Relaxed point defects in CdInGeAlP4 (I-4)

Each is one defect in a periodic cell, named by the atoms that it adds and removes. Nearby atoms may have rearranged, and its site needn't be the most stable one. Unless it was free, the lattice is the bulk crystal's, which may come from another functional.

Si in place of one Al atom (Al5Cd6Ge6In6P24Si, charge -1), loosely relaxed in r2SCAN:
48
Lattice="2.8631 -8.5893 -5.5308 2.8631 8.5893 -5.5308 8.5893 -2.8631 5.5308" pbc="T T T"
Cd 5.75 -0.001 -10.948
In 5.74 -3.024 -8.217
Al 8.511 -0.015 -8.249
In 5.571 2.877 -8.099
P 7.131 -1.342 -6.882
P 4.278 -4.534 -6.833
P 4.192 1.192 -6.807
Cd 8.523 -3.048 -5.558
Ge 5.612 -6.008 -5.463
Cd 2.87 -2.875 -5.519
Ge 5.727 -0.03 -5.546
Ge 11.46 -0.032 -5.524
Cd 2.848 2.875 -5.428
P 7.178 1.447 -4.353
P 6.879 -4.41 -4.168
P 12.727 -4.415 -4.154
P 10.196 -1.513 -4.215
P 4.627 4.264 -4.151
P 4.479 -1.404 -4.145
P 4.258 -7.133 -3.851
Si 5.936 2.756 -2.988
In 8.572 -5.721 -2.825
Al 5.751 -2.879 -2.811
Al 11.455 -2.938 -2.78
In 8.65 -0.03 -2.819
In 2.98 0.109 -2.735
P 4.449 1.846 -1.586
P 7.195 4.048 -1.538
P 7.243 -7.393 -1.436
P 4.262 -4.065 -1.393
P 9.977 -4.148 -1.382
P 7.182 -1.584 -1.411
P 1.493 -1.531 -1.37
P 10.057 1.591 -1.401
P 10.024 -9.872 -1.343
Cd 5.873 -5.649 -0.195
Cd 5.698 0.114 -0.16
Ge 8.598 2.813 -0.053
Ge 2.911 -2.804 -0.001
Ge 8.609 -2.825 -0.025
P 7.343 -4.227 1.35
P 4.126 -1.337 1.343
P 7.318 1.44 1.331
P 9.822 -7.182 1.41
P 9.827 -1.442 1.428
In 5.726 -2.788 2.71
Al 8.612 -5.665 2.758
Al 8.564 0.024 2.787

Si in place of one Al atom (Al5Cd6Ge6In6P24Si, charge -3), loosely relaxed in r2SCAN:
48
Lattice="2.8631 -8.5893 -5.5308 2.8631 8.5893 -5.5308 8.5893 -2.8631 5.5308" pbc="T T T"
Cd 5.706 -0.044 -10.826
Al 8.513 0.008 -8.247
In 5.518 2.875 -8.051
In 5.887 -3.072 -8.008
P 4.313 -4.637 -6.769
P 7.294 -1.337 -6.769
P 4.172 1.236 -6.678
Cd 8.687 -3.18 -5.598
Ge 5.753 -0.059 -5.56
Cd 2.875 -2.946 -5.516
Ge 11.444 -0.077 -5.487
Ge 5.704 -6.082 -5.411
P 7.097 1.435 -4.362
P 4.433 4.354 -4.325
P 6.95 -4.422 -4.154
P 4.495 -1.447 -4.164
P 10.233 -1.564 -4.145
P 4.251 -7.087 -3.813
P 12.944 -4.441 -3.786
Si 5.778 2.888 -3.232
In 8.629 -5.774 -2.803
Al 5.771 -2.905 -2.817
In 8.642 0.017 -2.811
In 2.979 0.105 -2.803
Al 11.554 -2.94 -2.68
P 7.089 3.975 -1.815
P 4.445 1.886 -1.747
P 7.241 -7.388 -1.396
P 9.997 -4.159 -1.355
P 4.23 -4.037 -1.39
P 7.176 -1.58 -1.425
P 1.441 -1.47 -1.413
P 9.897 1.722 -1.41
P 9.975 -9.955 -1.307
Cd 5.824 -5.657 -0.164
Cd 5.773 0.26 -0.228
Ge 8.591 -2.836 -0.032
Ge 2.855 -2.72 -0.043
Cd 11.224 0.135 0.022
Ge 8.583 3.114 0.115
P 7.3 -4.202 1.341
P 4.113 -1.227 1.255
P 9.783 -7.181 1.437
P 9.799 -1.446 1.409
P 7.4 1.428 1.386
In 5.599 -2.775 2.668
Al 8.533 -5.663 2.767
Al 8.537 -0.033 2.836

Si in place of one Al atom (Al5Cd6Ge6In6P24Si, charge -2, atomic moments summing to 0.5 μB), loosely relaxed in r2SCAN:
48
Lattice="2.8631 -8.5893 -5.5308 2.8631 8.5893 -5.5308 8.5893 -2.8631 5.5308" pbc="T T T"
Cd 5.734 0.006 -10.898
In 5.755 -3.02 -8.153
Al 8.495 0.004 -8.245
In 5.531 2.884 -8.067
P 4.301 -4.578 -6.806
P 7.171 -1.338 -6.844
P 4.167 1.212 -6.744
Cd 8.577 -3.077 -5.576
Cd 2.878 -2.908 -5.514
Ge 5.728 -0.032 -5.544
Ge 11.444 -0.043 -5.503
Ge 5.661 -6.049 -5.441
P 7.141 1.451 -4.344
P 6.911 -4.413 -4.162
P 10.199 -1.527 -4.182
P 4.533 4.316 -4.207
P 4.488 -1.421 -4.143
P 12.798 -4.389 -4.018
P 4.245 -7.093 -3.823
Si 5.896 2.852 -3.08
In 8.592 -5.747 -2.815
Al 5.757 -2.897 -2.805
In 8.637 -0.009 -2.81
Al 11.477 -2.929 -2.738
In 2.991 0.112 -2.75
P 4.479 1.875 -1.667
P 7.176 4.046 -1.635
P 7.225 -7.385 -1.411
P 9.986 -4.16 -1.369
P 4.235 -4.045 -1.38
P 7.185 -1.593 -1.413
P 1.462 -1.491 -1.382
P 10.012 1.615 -1.402
P 9.997 -9.898 -1.319
Cd 5.842 -5.643 -0.172
Cd 5.73 0.168 -0.197
Ge 2.869 -2.758 -0.012
Ge 8.604 -2.84 -0.017
Ge 8.599 2.889 0.01
Cd 11.354 0.058 0.099
P 4.105 -1.27 1.299
P 9.801 -7.17 1.424
P 7.313 -4.215 1.365
P 9.811 -1.452 1.436
P 7.345 1.411 1.37
In 5.668 -2.755 2.689
Al 8.573 -5.659 2.772
Al 8.552 -0.003 2.821

Si in place of one Al atom (Al15Cd16Ge16In16P64Si, charge +1), relaxed in r2SCAN:
128
Lattice="0 -11.4524 -11.0615 -11.4524 0 -11.0615 11.4524 0 -11.0615" pbc="T T T"
P -1.414 -10.185 -29.036
Ge -0.033 -11.428 -27.638
Ge 0.032 -5.746 -27.637
P -4.485 -10.035 -26.27
P 1.222 -9.976 -26.225
P -1.224 -7.198 -26.226
Si -0.001 -8.587 -24.883
In -2.874 -5.718 -24.866
P -7.19 -9.841 -23.496
P -1.399 -9.81 -23.546
P 4.271 -9.836 -23.498
P 1.396 -7.363 -23.547
P -4.273 -7.336 -23.499
P -1.463 -4.101 -23.504
Cd -5.733 -11.45 -22.135
Ge -2.842 -8.552 -22.128
Ge 2.84 -8.62 -22.128
Cd -0.022 -5.705 -22.133
Ge 2.861 -2.86 -22.119
P -4.085 -10.004 -20.777
P 4.081 -7.169 -20.775
P 1.602 -4.273 -20.75
P -9.842 -10.003 -20.748
P 1.599 -10.01 -20.736
P 7.332 -9.995 -20.748
P -7.335 -7.177 -20.749
P -1.602 -7.161 -20.737
P -4.118 -4.273 -20.746
P -1.61 -1.439 -20.746
Al -2.855 -11.447 -19.353
Al 8.578 -11.45 -19.355
In -5.712 -8.585 -19.378
In 5.71 -8.587 -19.375
Al -8.58 -5.723 -19.355
Al 2.852 -5.724 -19.354
In -0.003 -2.845 -19.352
Al -8.591 -11.443 -19.349
In -0.002 -8.585 -19.349
Al -2.865 -5.712 -19.344
Al 8.59 -5.732 -19.347
P -7.126 -10.192 -17.968
P -1.403 -10.198 -17.966
P 4.318 -10.197 -17.967
P -10.041 -6.988 -17.975
P -4.319 -6.978 -17.969
P 1.403 -6.976 -17.966
P 7.125 -6.982 -17.966
P -7.128 -4.472 -17.967
P -1.397 -4.467 -17.964
P 4.323 -4.477 -17.976
P -4.324 -1.25 -17.966
P 1.405 -1.22 -17.939
Ge -5.725 -11.447 -16.588
Ge 0.001 -11.447 -16.584
Cd -8.571 -8.57 -16.608
Cd -2.861 -8.587 -16.602
Cd 2.861 -8.587 -16.602
Cd 8.57 -8.606 -16.604
Ge -5.721 -5.721 -16.59
Ge -0.001 -5.727 -16.583
Ge 5.723 -5.726 -16.587
Cd -2.869 -2.866 -16.609
Cd 2.862 -2.868 -16.608
P -4.474 -10.037 -15.215
P 1.251 -10.032 -15.215
P -6.97 -7.139 -15.21
P -1.253 -7.14 -15.216
P 4.472 -7.135 -15.214
P -10.206 -4.304 -15.214
P -4.472 -4.311 -15.212
P 1.253 -4.311 -15.218
P 6.984 -4.312 -15.219
P -6.982 -1.412 -15.211
P -1.248 -1.417 -15.215
P 4.464 -1.405 -15.22
In -8.588 -5.716 -13.862
In -2.867 -0.007 -13.863
In -2.86 -11.446 -13.832
In 2.859 -11.446 -13.836
Al -5.714 -8.585 -13.818
Al -0.001 -8.586 -13.82
Al 5.712 -8.587 -13.818
In -2.86 -5.728 -13.834
In 2.857 -5.727 -13.83
Al -5.727 -2.862 -13.82
Al 0.002 -2.873 -13.82
Al 5.724 -2.858 -13.817
In 2.871 -0.002 -13.801
P -1.46 -9.838 -12.437
P -4.264 -7.333 -12.433
P 1.459 -7.337 -12.437
P -7.192 -4.124 -12.434
P -1.463 -4.114 -12.437
P 4.262 -4.115 -12.441
P -9.991 -1.608 -12.439
P -4.26 -1.6 -12.435
P 1.461 -1.62 -12.44
P 7.188 -1.605 -12.44
Cd 0 -11.448 -11.079
Ge -2.861 -8.587 -11.057
Ge 2.861 -8.587 -11.058
Cd -5.72 -5.726 -11.071
Cd 0 -5.728 -11.078
Cd 5.719 -5.717 -11.068
Ge -2.861 -2.862 -11.056
Ge 8.584 -2.855 -11.05
Cd 0.02 -0.016 -11.068
Cd 5.731 -0.003 -11.067
Ge 2.867 -2.866 -11.049
P -1.612 -7.172 -9.685
P -4.11 -4.274 -9.678
P 1.608 -4.281 -9.684
P -7.342 -1.447 -9.68
P -1.605 -1.448 -9.686
P 4.115 -1.445 -9.683
In 0 -8.587 -8.317
In -5.727 -2.861 -8.303
In 0.001 -2.876 -8.289
In 5.725 -2.859 -8.3
Al 2.862 -0.008 -8.282
P -1.406 -4.501 -6.877
P 1.396 -1.255 -6.902
P -4.326 -1.244 -6.916
Cd -2.864 -2.853 -5.549
Cd 2.869 -2.857 -5.548
Ge 5.721 -0.002 -5.527
P -1.257 -1.409 -4.159
Al -0.004 -2.846 -2.761

Si in place of one Al atom (Al15Cd16Ge16In16P64Si, atomic moments summing to 0.4 μB), loosely relaxed in r2SCAN:
128
Lattice="0 -11.4524 -11.0615 -11.4524 0 -11.0615 11.4524 0 -11.0615" pbc="T T T"
P -1.402 -10.188 -29.045
Ge 0.024 -5.751 -27.65
Ge -0.024 -11.432 -27.636
P -4.47 -10.042 -26.271
P 1.218 -9.974 -26.223
P -1.209 -7.22 -26.209
Al -5.721 -8.588 -24.888
Si -0.021 -8.608 -24.863
In -2.855 -5.734 -24.882
P 1.395 -7.37 -23.554
P -7.178 -9.844 -23.512
P -1.376 -9.845 -23.539
P 4.27 -9.844 -23.508
P -4.26 -7.342 -23.507
P -1.456 -4.107 -23.515
Ge -8.579 -8.593 -22.125
Ge -2.831 -8.577 -22.137
Ge 2.84 -8.617 -22.138
Cd -5.713 -5.73 -22.13
Cd -0.006 -5.703 -22.138
Ge -2.858 -2.861 -22.117
P -9.831 -10.007 -20.756
P -4.083 -10.018 -20.775
P 7.34 -10.004 -20.753
P -7.322 -7.185 -20.753
P 4.086 -7.173 -20.78
P 1.613 -4.274 -20.753
P 1.607 -10.013 -20.739
P -1.591 -7.166 -20.748
P -4.105 -4.278 -20.746
P -1.602 -1.444 -20.749
Al -8.578 -11.444 -19.352
In -5.7 -8.595 -19.384
In 0.003 -8.588 -19.36
In 5.713 -8.588 -19.392
Al -8.572 -5.739 -19.355
Al -2.848 -5.719 -19.351
Al 2.857 -5.729 -19.359
In 0.013 -2.845 -19.358
P -7.121 -10.189 -17.969
P -1.398 -10.201 -17.972
P 4.326 -10.196 -17.98
P -10.024 -6.995 -17.982
P -4.309 -6.984 -17.978
P 1.411 -6.982 -17.968
P 7.134 -6.988 -17.978
P -7.121 -4.477 -17.974
P -1.39 -4.464 -17.971
P 4.331 -4.477 -17.986
P -4.315 -1.254 -17.976
P 1.414 -1.224 -17.948
Cd -8.573 -8.569 -16.596
Cd -2.855 -8.591 -16.601
Cd 2.868 -8.595 -16.604
Cd 8.583 -8.61 -16.608
Ge -5.715 -5.729 -16.595
Ge 0.007 -5.726 -16.587
Ge 5.731 -5.729 -16.595
Cd -2.866 -2.865 -16.608
Cd 2.871 -2.872 -16.612
Ge -5.724 -0.003 -16.593
P -4.465 -10.042 -15.213
P 1.256 -10.042 -15.218
P -6.964 -7.137 -15.208
P -1.245 -7.141 -15.216
P 4.481 -7.142 -15.222
P -10.195 -4.313 -15.22
P -4.471 -4.312 -15.218
P 1.264 -4.314 -15.216
P 6.993 -4.32 -15.223
P -6.978 -1.421 -15.222
P -1.25 -1.418 -15.216
P 4.47 -1.41 -15.219
In -8.592 -5.72 -13.856
Al -5.713 -8.59 -13.824
Al 0.007 -8.591 -13.825
In -2.86 -5.727 -13.842
In 2.874 -5.73 -13.836
Al -11.44 -2.859 -13.831
Al -5.73 -2.868 -13.827
Al 0.006 -2.87 -13.826
Al 5.731 -2.868 -13.826
In -2.86 -0.009 -13.846
In 2.863 -0.006 -13.812
P -1.45 -9.846 -12.445
P -4.257 -7.339 -12.445
P 1.47 -7.34 -12.445
P -7.182 -4.128 -12.445
P -1.455 -4.119 -12.447
P 4.28 -4.124 -12.441
P -9.985 -1.609 -12.449
P -4.264 -1.612 -12.447
P 1.466 -1.626 -12.44
P 7.193 -1.613 -12.446
Ge -2.854 -8.593 -11.062
Cd -5.719 -5.731 -11.085
Cd 0.01 -5.727 -11.08
Ge -8.579 -2.861 -11.064
Ge -2.86 -2.868 -11.066
Ge 2.874 -2.876 -11.052
Cd -5.721 0 -11.085
Cd 5.733 -0.008 -11.076
Cd 0.026 -0.033 -11.048
P -1.6 -7.178 -9.691
P -4.112 -4.282 -9.694
P 1.621 -4.291 -9.68
P -1.61 -1.455 -9.688
P 4.122 -1.452 -9.686
P -7.329 -1.445 -9.686
In 0.016 -8.587 -8.32
Al -2.856 -5.73 -8.301
In -5.715 -2.862 -8.316
In -0.004 -2.883 -8.306
In 5.734 -2.864 -8.306
Al -2.854 -0.002 -8.295
Al 2.871 -0.007 -8.289
Al 8.59 -0.001 -8.297
P -1.404 -4.491 -6.914
P -4.315 -1.254 -6.914
P 1.4 -1.26 -6.918
Cd -2.852 -2.867 -5.557
Cd 2.865 -2.867 -5.552
Ge -5.718 0.001 -5.528
Ge 0.006 -0.003 -5.529
P -1.246 -1.417 -4.161
In -2.852 -0.004 -2.777
In 2.872 -0.003 -2.782
Cd 0.011 -0.004 -0.022
